Relaxed structures from a DFT study of a free-standing (110) film of 6 cation layers cut from non-polar orthorhombic (Pbcn) Hf0.5Zr0.5O2; indexed on a 5.0 × 5.7 × 5.2 Å cell, Hf and Zr in alternate planes, bare

They can include metastable forms, forms that only their symmetry keeps from distorting, and reference structures, such as a clean host or a free molecule. Many lattices were held, and may come from another functional. Learned potentials proposed many of the starting structures, and made any amorphous part.

A film (12 Hf, 48 O and 12 Zr atoms), relaxed in r2SCAN+rVV10:
72
Lattice="5.2071 0 0 -0.0573 7.5441 0 0 0 35" pbc="T T F"
O 0.033 0.792 7.021
O 2.115 4.705 7.004
O 2.752 0.057 7.609
O 4.629 3.8 7.57
Zr 3.609 5.767 7.624
Hf 3.81 1.939 7.675
O 2.003 2.346 8.614
Hf 1.09 0.407 8.739
Zr 1.111 4.185 8.723
O 0.179 6.114 8.691
O 4.626 1.555 9.432
O 2.808 5.317 9.421
O 1.973 0.385 10.651
O 0.199 4.144 10.658
Hf 3.727 5.182 11.249
Zr 3.655 1.426 11.272
O 2.789 3.261 11.441
O 4.542 7.023 11.441
O 0.173 1.831 12.384
O 2.02 5.595 12.371
Hf 1.082 3.634 12.547
Zr 1.036 7.375 12.576
O 2.769 0.943 13.148
O 4.625 4.728 13.125
O 1.963 3.599 14.391
O 0.1 7.364 14.41
Zr 3.645 4.694 14.936
Hf 3.686 0.899 14.969
O 4.561 2.714 15.17
O 2.708 6.494 15.18
O 1.994 1.286 16.099
O 0.129 5.069 16.1
Zr 1.05 3.09 16.318
Hf 1.02 6.877 16.314
O 4.601 0.414 16.858
O 2.738 4.185 16.863
O 0.107 3.061 18.142
O 1.913 6.834 18.137
Zr 3.658 0.387 18.682
Hf 3.631 4.143 18.686
O 2.713 2.189 18.902
O 4.521 5.95 18.9
O 0.148 0.761 19.829
O 1.942 4.524 19.82
Hf 1.021 2.576 20.032
Zr 1.006 6.325 20.063
O 4.549 3.653 20.591
O 2.689 7.419 20.609
O 1.936 2.528 21.853
O 0.027 6.289 21.874
Zr 3.614 3.637 22.426
Hf 3.568 7.38 22.453
O 4.534 1.639 22.617
O 2.632 5.42 22.63
O 1.92 0.21 23.559
O 0.108 3.992 23.56
Zr 1.051 2.042 23.732
Hf 0.923 5.832 23.749
O 4.452 6.87 24.342
O 2.732 3.086 24.351
O 0.076 1.918 25.57
O 1.837 5.7 25.579
Hf 3.611 3.065 26.265
O 4.464 4.903 26.313
Zr 3.534 6.833 26.275
O 2.697 1.127 26.384
Hf 0.892 1.535 27.327
O 1.947 3.418 27.392
Zr 1.035 5.255 27.377
O 0.015 7.217 27.431
O 4.664 2.675 27.982
O 2.531 6.315 27.996
